Relaxed structures from a DFT study of a free-standing 0.87 nm diameter [2-1-10] nanowire of Co (P63/mmc); 14 atoms per repeat

They can include metastable forms, forms that only their symmetry keeps from distorting, and reference structures, such as a clean host or a free molecule. Many lattices were held, and may come from another functional.

A wire (14 Co atoms, net moment 24 μB), relaxed in PBEsol:
14
Lattice="2.454 0 0 0 19.2 0 0 -9.6 16.6277" pbc="T F F"
Co 0 2.054 5.441
Co 1.227 4.11 5.391
Co 0 6.187 5.424
Co 0 3.392 7.324
Co 1.227 5.513 7.304
Co 0 7.59 7.333
Co 1.227 1.352 7.351
Co 0 2.01 9.295
Co 1.227 4.087 9.323
Co 0 6.208 9.303
Co 1.227 8.248 9.276
Co 0 3.413 11.203
Co 1.227 5.49 11.237
Co 0 7.546 11.186
